Relaxed surfaces of SrSc2O4 (Pnma)

Miller indices refer to the conventional cell with roughly a = 9.7 Å, b = 3.2 Å, c = 11.3 Å. A slab's termination, or an adsorbate's site, needn't be the most stable one. Unless it was free, the lattice is the bulk crystal's, which may come from another functional.

A (112) slab (64 O, 32 Sc and 16 Sr atoms), relaxed in r2SCAN:
112
Lattice="10.2063 0 0 1.9891 12.8146 0 0 0 25.9213" pbc="T T F"
O 1.3 7.602 7.811
Sr 9.707 6.064 7.976
O 6.836 1.077 8.17
O 1.524 4.627 8.155
O 4.174 6.09 8.185
O 6.302 8.448 8.166
Sr 3.899 3.683 8.334
O 8.121 11.069 8.347
O 8.826 3.802 8.578
O 2.245 1.811 8.723
Sc 0.516 2.988 8.813
Sc 5.962 6.6 8.928
Sc 1.471 9.204 8.873
Sc 2.405 6.296 9.039
O 2.498 11.004 9.049
Sr 10.254 12.147 9.035
Sc 7.267 12.789 8.966
Sc 7.909 9.224 9.067
Sc 7.135 2.731 9.185
O 9.892 1.079 9.31
Sc 1.507 0.035 9.351
Sr 4.672 9.557 9.479
O 6.156 4.574 9.635
O 5.398 11.987 9.641
O 7.956 7.065 9.745
O 5.11 1.941 9.918
O 9.998 9.366 9.901
O 2.477 8.164 10.187
O 10.76 6.126 10.381
O 3.173 4.823 10.699
O 5.279 7.128 10.743
O 0.577 3.236 10.82
Sr 8.604 4.928 10.821
O 6.986 9.618 10.812
O 8.027 12.359 10.813
Sr 3.009 2.258 11.149
O 7.767 2.349 11.118
Sc 9.72 1.526 11.335
O 1.31 0.322 11.38
Sc 10.756 7.88 11.409
Sc 5.12 5.048 11.503
Sc 6.154 11.486 11.552
Sc 5.951 1.388 11.733
Sc 7.076 7.684 11.693
Sc 1.438 4.898 11.843
O 10.888 12.41 11.874
Sr 9.199 10.576 12.016
Sc 2.495 11.293 12.082
O 4.403 10.453 12.173
Sr 3.626 7.947 12.372
O 4.148 0.492 12.536
O 5.152 3.217 12.478
O 6.906 5.679 12.495
O 9.026 7.92 12.549
O 11.641 9.592 12.472
O 1.434 6.694 12.863
O 9.767 4.69 13.059
O 9.766 1.793 13.449
O 2.175 3.465 13.373
O 4.295 5.706 13.427
O 6.049 8.168 13.443
O 7.053 10.893 13.385
Sr 7.575 3.437 13.549
O 6.798 0.932 13.748
Sc 8.706 0.092 13.839
Sr 2.002 0.809 13.906
O 2.302 11.789 14.047
Sc 9.763 6.487 14.078
Sc 4.125 3.701 14.228
Sc 5.249 9.997 14.189
Sc 6.081 6.336 14.418
Sc 7.036 12.713 14.369
Sc 10.651 3.504 14.512
O 9.891 11.063 14.541
Sc 11.687 9.859 14.587
O 3.434 9.036 14.803
Sr 8.192 9.127 14.772
O 4.215 1.767 15.109
Sr 2.597 6.456 15.1
O 10.623 8.149 15.101
O 5.163 11.841 15.108
O 5.922 4.256 15.178
O 8.027 6.562 15.222
O 10.647 5.259 15.54
O 8.724 3.22 15.734
O 1.203 2.019 16.02
O 6.091 9.444 16.003
O 3.244 4.319 16.176
O 5.045 6.811 16.287
O 7.792 12.212 16.28
Sr 6.529 1.828 16.442
O 11.515 10.306 16.611
Sc 9.693 11.349 16.571
Sc 4.066 8.654 16.736
O 8.703 0.381 16.873
Sc 3.291 2.161 16.854
Sc 8.795 5.089 16.883
Sr 2.936 12.053 16.886
Sc 9.729 2.181 17.048
Sc 5.239 4.785 16.993
Sc 5.923 11.411 16.955
Sc 10.685 8.397 17.109
O 8.956 9.573 17.198
O 2.375 7.583 17.344
O 3.079 0.316 17.574
Sr 7.302 7.701 17.587
O 7.027 5.295 17.736
O 4.899 2.936 17.755
O 9.677 6.758 17.767
O 4.365 10.307 17.752
Sr 1.494 5.321 17.945
O 9.901 3.783 18.11

A (312) slab (80 O, 40 Sc and 20 Sr atoms), relaxed in r2SCAN:
140
Lattice="12.9681 0 0 -4.6964 12.7796 0 0 0 26.1729" pbc="T T F"
O 9.252 1.528 7.754
O 9.132 5.957 8.135
Sr 10.23 3.736 8.178
O 3.062 6.879 8.156
Sr -2.475 10.106 8.265
O 12.139 0.25 8.508
O -2.588 12.478 8.516
O -0.169 3.249 8.601
Sc 1.332 7.733 8.552
Sc 8.21 7.687 8.596
O -0.572 8.613 8.56
Sc 0.746 1.433 8.687
Sc 7.482 1.686 8.659
O 7.868 9.677 8.75
Sr 2.358 4.534 8.882
Sc 10.357 0.519 9.207
O 4.878 4.846 9.231
O 5.536 1.629 9.296
O 2.64 2.191 9.327
O 0.487 6.185 9.285
Sr 2.971 10.831 9.306
Sc 3.784 0.441 9.375
Sc 4.659 6.804 9.416
O 0.441 11.481 9.466
Sc -1.434 6.916 9.619
O 7.838 3.255 9.74
O 4.527 9.03 9.695
O 9.777 7.954 9.757
O 6.738 7.372 9.897
O 8.193 0.419 9.992
O 1.743 8.79 10.191
Sc 6.384 9.546 10.289
Sr 8.63 11.661 10.281
O 10.554 2.101 10.413
Sc 5.612 3.462 10.457
Sr 8.413 5.427 10.54
Sc -0.109 9.777 10.459
Sc -0.651 3.389 10.581
O 11.022 5.098 10.555
O 0.431 1.483 10.71
O -2.121 10.433 10.701
O 5.982 11.642 10.667
O 3.712 6.696 11.224
O -0.948 7.919 11.305
O 3.552 0.492 11.434
Sc 8.672 2.142 11.434
Sc 2.273 2.269 11.381
O 1.144 4.054 11.359
Sr 1.436 12.762 11.396
Sr 1.211 6.496 11.634
Sc -2.992 8.697 11.641
Sc 3.473 8.733 11.569
O 3.978 3.427 11.684
O 8.074 9.524 11.757
O 3.004 10.807 11.779
O 6.267 5.037 11.872
O 6.688 2.29 12.127
O 5.283 9.331 12.253
O 0.165 10.538 12.376
Sr 11.839 0.813 12.452
O 9.005 3.849 12.504
Sc 4.857 11.403 12.481
Sc -1.694 11.51 12.529
O 9.464 6.882 12.631
Sr 6.809 7.356 12.625
O -1.126 3.323 12.73
Sc 4.292 5.214 12.705
Sc 10.734 5.172 12.693
O -3.729 12.176 12.768
O 9.231 0.723 12.896
O 2.171 8.441 13.277
O -0.439 5.842 13.443
O -2.532 9.768 13.405
Sr 4.593 1.809 13.548
O 1.939 2.283 13.542
Sc 0.669 3.992 13.48
Sc 7.111 3.95 13.468
Sc 8.4 10.434 13.644
O 2.397 5.316 13.669
Sr -0.436 8.352 13.721
Sc 1.849 10.541 13.692
O 6.541 11.406 13.797
O 1.423 12.613 13.92
O 4.715 6.875 14.046
O 5.136 4.127 14.301
O 3.702 11.137 14.394
O -1.368 12.421 14.416
Sc 1.427 0.468 14.531
Sr 10.192 2.669 14.539
O 7.424 5.738 14.489
Sc 7.93 0.432 14.604
Sc 2.73 7.022 14.739
O 7.851 8.673 14.739
O 10.258 5.11 14.814
Sc 9.129 6.896 14.792
Sr 5.27 9.182 14.777
O 12.351 1.245 14.868
O 7.69 2.469 14.948
O -1.996 7.681 15.463
O 0.724 10.302 15.506
O -4.141 11.511 15.472
Sr 2.989 3.737 15.633
O 0.381 4.066 15.618
Sc -0.914 5.775 15.592
Sc 5.79 5.702 15.715
Sc 6.815 12.167 15.714
O 0.848 7.064 15.76
Sr -1.924 10.283 15.892
Sc 0.322 12.398 15.884
O 9.66 0.375 15.982
O 3.209 8.746 16.181
O 4.665 1.792 16.276
O 1.626 1.211 16.416
O 3.565 5.91 16.433
O 6.875 0.135 16.478
Sc -0.132 2.248 16.554
O 6.265 10.463 16.707
Sc 6.744 2.36 16.757
O 8.763 6.974 16.846
Sc 7.619 8.724 16.798
O 10.916 2.979 16.888
O 6.525 4.319 16.942
O 5.866 7.536 16.877
Sr 3.735 11.113 16.867
Sc 1.045 8.645 16.966
Sr 9.045 4.631 17.29
O -1.162 12.267 17.422
Sc 3.921 7.479 17.514
Sc -2.312 7.731 17.486
O 11.975 0.551 17.612
Sc 10.071 1.432 17.621
Sc 3.193 1.478 17.577
O -1.396 5.916 17.572
O -0.737 8.915 17.665
O 9.294 9.466 17.657
Sr -3.787 11.838 17.908
O 8.34 2.286 18.017
O 2.271 3.207 18.037
Sr 1.172 5.429 17.995
O 2.151 7.637 18.419

A (210) slab (64 O, 32 Sc and 16 Sr atoms), relaxed in r2SCAN:
112
Lattice="11.2946 0 0 0 11.6026 0 0 0 25.9597" pbc="T T F"
O 6.029 5.318 7.779
O 10.913 11.119 7.779
Sr 10.059 1.707 8.113
Sr 6.883 7.508 8.113
O 1.397 2.01 8.316
O 3.066 4.537 8.326
O 4.251 7.811 8.316
O 2.581 10.339 8.326
O 10.398 4.047 8.627
O 6.544 9.848 8.627
Sc 1.199 4.007 8.766
Sc 4.448 9.808 8.766
Sc 6.871 4.009 8.928
Sc 10.071 9.81 8.928
Sc 1.259 0.034 8.987
Sc 4.388 5.836 8.987
O 7.589 2.068 9.238
Sr 3.698 2.328 9.218
O 9.352 7.869 9.238
Sr 1.949 8.13 9.218
O 4.912 0.263 9.312
O 0.736 6.065 9.312
Sc 6.925 0.107 9.406
Sc 10.017 5.908 9.406
O 8.119 5.15 9.895
O 8.823 10.952 9.895
O 5.427 4.321 10.24
O 0.22 10.122 10.24
O 10.957 1.367 10.421
O 5.985 7.168 10.421
O 2.452 0.607 10.796
O 1.68 3.727 10.791
O 3.195 6.409 10.796
O 3.967 9.528 10.791
Sr 9.566 3.272 11.021
Sr 7.376 9.073 11.021
Sc 1.238 5.732 11.306
Sc 4.41 11.534 11.306
O 10.414 5.688 11.411
O 6.528 11.489 11.411
Sc 6.839 5.653 11.494
Sc 10.103 11.454 11.494
Sc 1.174 1.895 11.786
Sc 4.474 7.696 11.786
O 4.826 1.936 11.922
O 0.821 7.737 11.922
Sc 6.904 1.871 12.105
Sc 10.038 7.672 12.105
Sr 3.873 4.242 12.154
Sr 1.774 10.044 12.154
O 8.842 1.155 12.478
O 7.452 3.823 12.548
O 8.1 6.956 12.478
O 9.489 9.624 12.548
O 0.269 0.353 12.916
O 5.378 6.154 12.916
O 11.026 3.146 13.043
O 5.916 8.948 13.043
O 1.805 5.478 13.412
O 3.842 11.279 13.412
O 2.453 2.344 13.482
O 3.195 8.146 13.482
Sr 9.521 5.058 13.805
Sr 7.421 10.86 13.805
Sc 4.39 1.629 13.854
Sc 1.257 7.43 13.854
O 6.469 1.563 14.038
O 10.473 7.365 14.038
Sc 10.121 1.604 14.174
Sc 6.821 7.406 14.174
Sc 1.192 3.648 14.465
O 4.767 3.613 14.549
O 0.881 9.414 14.549
Sc 4.455 9.449 14.465
Sc 6.885 3.568 14.654
Sc 10.057 9.37 14.654
Sr 1.729 0.227 14.939
Sr 3.918 6.029 14.939
O 8.843 2.892 15.163
O 7.327 5.574 15.169
O 8.099 8.693 15.163
O 9.615 11.375 15.169
O 0.338 2.132 15.539
O 5.309 7.934 15.539
O 11.075 4.98 15.72
O 5.867 10.781 15.72
O 2.472 4.15 16.064
O 3.176 9.952 16.064
O 6.383 3.236 16.648
Sc 4.37 3.392 16.554
O 10.559 9.037 16.648
Sc 1.278 9.194 16.554
Sr 7.596 1.171 16.742
O 3.705 1.432 16.722
Sr 9.346 6.972 16.742
O 1.942 7.233 16.722
Sc 10.036 3.465 16.972
Sc 1.224 5.292 17.031
Sc 6.906 9.266 16.972
Sc 4.423 11.093 17.031
Sc 6.846 5.294 17.194
Sc 10.096 11.095 17.194
O 4.751 5.254 17.332
O 0.896 11.055 17.332
O 9.898 1.49 17.644
O 8.713 4.763 17.634
O 7.044 7.291 17.644
O 8.229 10.565 17.634
Sr 1.236 1.792 17.847
Sr 4.412 7.594 17.847
O 0.382 3.983 18.18
O 5.266 9.784 18.18

A (212) slab (80 O, 40 Sc and 20 Sr atoms), relaxed in r2SCAN with the first 57 atoms held:
140
Lattice="11.6026 0 0 3.4994 12.487 0 0 0 28.681" pbc="T T F"
Sc 9.173 11.805 11.917
Sr 10.846 4.97 12.017
O 9.67 2.579 12.142
O 13.186 5.944 12.068
O 7.182 11.043 12.218
O 3.666 7.679 12.292
Sr 6.005 8.653 12.344
Sc 7.678 1.817 12.444
O 1.135 3.114 12.517
Sc 9.501 8 12.468
O 5.635 1.206 12.778
O 6.937 3.796 12.838
Sc 11.402 1.546 12.914
O 3.868 4.425 13.013
Sc 13.225 7.809 12.976
O 8.933 6.053 13.244
Sr 11.807 10.621 13.272
O 13.72 12.258 13.326
O 1.382 0.229 13.443
Sr 3.295 1.866 13.497
O 6.169 6.434 13.524
Sc 1.877 4.678 13.792
O 11.234 8.062 13.756
O 8.165 8.691 13.931
Sc 3.7 10.941 13.855
O 9.467 11.281 13.99
Sc 5.601 4.487 14.301
O 13.967 9.373 14.252
Sc 7.423 10.67 14.325
Sr 9.097 3.834 14.425
O 11.436 4.808 14.477
O 7.92 1.444 14.551
O 5.432 9.908 14.626
O 1.916 6.543 14.7
Sr 4.256 7.517 14.752
Sc 5.929 0.682 14.852
O 10.988 1.979 14.925
Sc 7.751 6.865 14.876
O 3.885 0.071 15.187
O 5.187 2.66 15.246
Sc 9.653 0.411 15.322
O 2.119 3.29 15.421
Sc 11.475 6.674 15.385
O 7.183 4.917 15.653
Sr 10.057 9.486 15.68
O 11.971 11.122 15.735
Sr 1.546 0.73 15.905
O 4.42 5.299 15.933
O 14.734 11.581 15.851
Sc 11.73 3.542 16.201
O 9.484 6.926 16.164
O 6.416 7.556 16.339
Sc 13.553 9.805 16.263
O 7.717 10.145 16.399
Sc 3.851 3.351 16.709
O 12.217 8.237 16.66
Sc 5.674 9.535 16.733
O 4.698 5.265 7.771
Sc 3.55 3.775 8.294
Sr 0.371 0.703 8.448
O 2.196 2.168 8.433
O 7.212 6.63 8.433
Sr 6.855 4.235 8.536
O 4.953 2.528 8.708
O 9.541 8.695 8.83
Sc 5.296 6.818 9.017
O 9.548 1.145 9.115
Sc 3.751 0.857 9.252
O 11.766 11.01 9.266
O 5.901 11.86 9.342
Sc 8.873 6.926 9.54
Sc 7.496 0.321 9.588
Sr 12.629 6.082 9.645
Sr 7.521 9.876 9.562
O 3.211 7.022 9.703
O 5.321 8.696 9.843
O 8.946 12.284 9.834
O 11.441 3.75 9.873
Sc 11.035 9.297 10.023
Sc 9.515 2.887 10.15
O 2.88 4.281 10.112
O 7.447 2.333 10.333
O 8.702 4.886 10.253
Sc 1.511 2.774 10.556
O 5.587 5.515 10.64
O 10.697 7.165 10.73
Sc 3.434 8.788 10.655
O 0.388 0.934 10.854
Sr 13.568 11.748 10.859
O 3.154 1.43 11.052
Sr 5.16 3.031 11.154
O 7.889 7.587 11.151
O 13.017 9.13 11.187
Sc 3.625 5.783 11.441
Sc 5.458 12.071 11.441
O 9.928 9.855 11.563
O 11.246 12.427 11.585
O 4.087 10.547 11.728
Sc 7.346 5.611 11.929
O 9.649 3.697 16.827
O 6.214 0.281 16.907
Sr 7.228 2.653 16.863
O 3.678 8.765 16.977
O 11.751 5.414 17.093
Sr 2.515 6.346 17.224
Sc 7.718 12.028 17.32
O 9.246 0.801 17.352
Sc 5.989 5.834 17.352
O 5.587 11.46 17.5
O 3.446 1.533 17.603
Sc 11.395 11.652 17.601
Sc 9.709 5.68 17.81
O 11.881 2.245 17.872
O 5.43 3.761 18.046
O 10.334 10.005 18.087
O 12.963 10.441 18.167
Sc 9.9 2.563 18.426
O 2.611 4.19 18.359
O 7.748 5.73 18.477
Sr 8.335 8.61 18.512
Sr 14.772 12.006 18.527
Sc 11.875 8.653 18.584
O 5.996 9.079 18.721
O 4.599 6.391 18.79
O 10.491 7.172 19.008
Sc 2.198 2.116 19.085
Sc 3.941 8.46 19.075
O 7.933 2.434 19.208
O 13.508 7.595 19.278
O 7.817 11.643 19.275
O 9.978 4.293 19.521
Sc 5.834 11.093 19.526
Sc 4.413 4.478 19.654
Sr 12.18 5.482 19.656
O 1.526 0.426 19.84
Sr 5.475 1.513 19.783
Sc 7.787 4.282 19.891
O 3.987 10.2 19.916
O 3.59 2.747 20.359
O 6.084 4.188 20.747

A (012) slab (64 O, 32 Sc and 16 Sr atoms), relaxed in r2SCAN:
112
Lattice="9.6963 0 0 0 12.9681 0 0 0 27.3175" pbc="T T F"
O 5.681 0.346 7.898
O 5.17 10.523 8.085
O 3.829 7.695 8.299
Sr 7.268 11.548 8.29
Sr 2.177 2.734 8.78
O 2.2 5.089 8.828
Sc 5.52 8.658 8.822
O 4.906 3.891 8.885
Sc 5.507 1.974 8.957
Sc 4.041 5.844 8.967
Sc 4.333 12.056 8.984
O 9.001 6.273 9.148
O 7.557 9.269 9.146
O 9.524 3.265 9.34
O 5.997 6.684 9.522
O 1.062 0.597 9.605
Sr 7.303 4.681 9.646
O 4.063 1.1 9.949
Sc 0.674 5.143 10.087
Sc 8.758 7.933 10.109
Sr 2.443 8.487 10.076
O 2.833 11.083 10.098
Sc 9.022 1.522 10.178
O 6.893 1.942 10.401
Sc 0.844 11.659 10.435
O 5.572 11.83 10.56
O 8.574 12.371 10.676
O 4.935 8.98 10.758
O 0.253 9.703 10.875
O 3.713 6.205 11.007
O 0.726 6.909 11.279
O 2.069 3.662 11.414
Sr 7.297 10.324 11.401
Sc 5.596 7.081 11.482
Sc 5.516 0.612 11.642
Sr 2.402 1.163 11.748
Sc 4.022 4.288 11.832
O 8.964 4.609 11.82
O 7.643 7.694 11.827
Sc 4.128 10.662 11.753
O 9.492 1.738 12.104
O 5.932 5.089 12.173
O 1.108 12.009 12.385
O 4.644 2.398 12.483
Sr 7.207 3.098 12.732
O 4.119 12.507 12.746
Sc 9.042 6.411 12.796
O 2.792 9.456 12.815
Sc 8.902 12.857 12.842
Sc 0.667 3.535 12.936
Sc 0.755 9.91 13.02
Sr 2.454 6.899 13.074
O 6.873 0.371 13.164
O 5.566 10.251 13.298
O 5.023 7.409 13.511
O 8.557 10.815 13.525
O 3.709 4.723 13.792
O 0.175 8.13 13.807
O 0.718 5.287 14.019
O 2.025 2.199 14.154
Sr 7.303 8.639 14.243
Sc 5.603 5.629 14.298
Sc 5.516 12.004 14.382
Sc 4.054 2.681 14.476
O 7.64 6.082 14.502
Sc 4.194 9.128 14.522
O 8.967 3.031 14.572
Sr 2.359 12.441 14.585
O 9.492 0.173 14.835
O 5.956 3.53 14.933
O 1.084 10.45 15.144
O 4.643 0.833 15.213
O 2.795 7.845 15.491
O 4.116 10.93 15.498
Sc 8.87 11.25 15.485
Sr 7.25 1.407 15.569
Sc 8.976 4.877 15.564
Sc 0.667 1.958 15.676
Sc 0.748 8.457 15.836
Sr 2.449 5.215 15.916
O 6.917 11.876 15.904
O 5.574 8.63 16.038
O 8.561 9.334 16.311
O 5.102 5.836 16.443
O 3.726 3.167 16.641
O 0.087 6.559 16.559
O 0.724 3.708 16.757
O 2.045 0.628 16.916
Sc 5.692 3.88 16.883
Sc 4.174 1.049 17.14
O 7.681 4.455 17.219
Sr 7.291 7.051 17.241
Sc 3.91 7.606 17.208
Sc 5.522 10.396 17.231
O 8.911 1.47 17.368
O 5.91 1.974 17.713
Sr 2.455 10.858 17.672
O 1.149 8.854 17.796
O 4.676 12.273 17.978
O 2.708 6.269 18.172
O 4.153 9.265 18.169
Sc 9.181 3.483 18.334
Sc 0.659 0.596 18.36
Sc 8.889 9.694 18.351
O 0.058 11.648 18.432
Sc 0.672 6.881 18.495
O 7.048 10.45 18.49
Sr 7.026 12.804 18.538
Sr 2.419 3.991 19.027
O 8.677 7.843 19.019
O 0.322 5.015 19.232
O 0.832 2.224 19.42
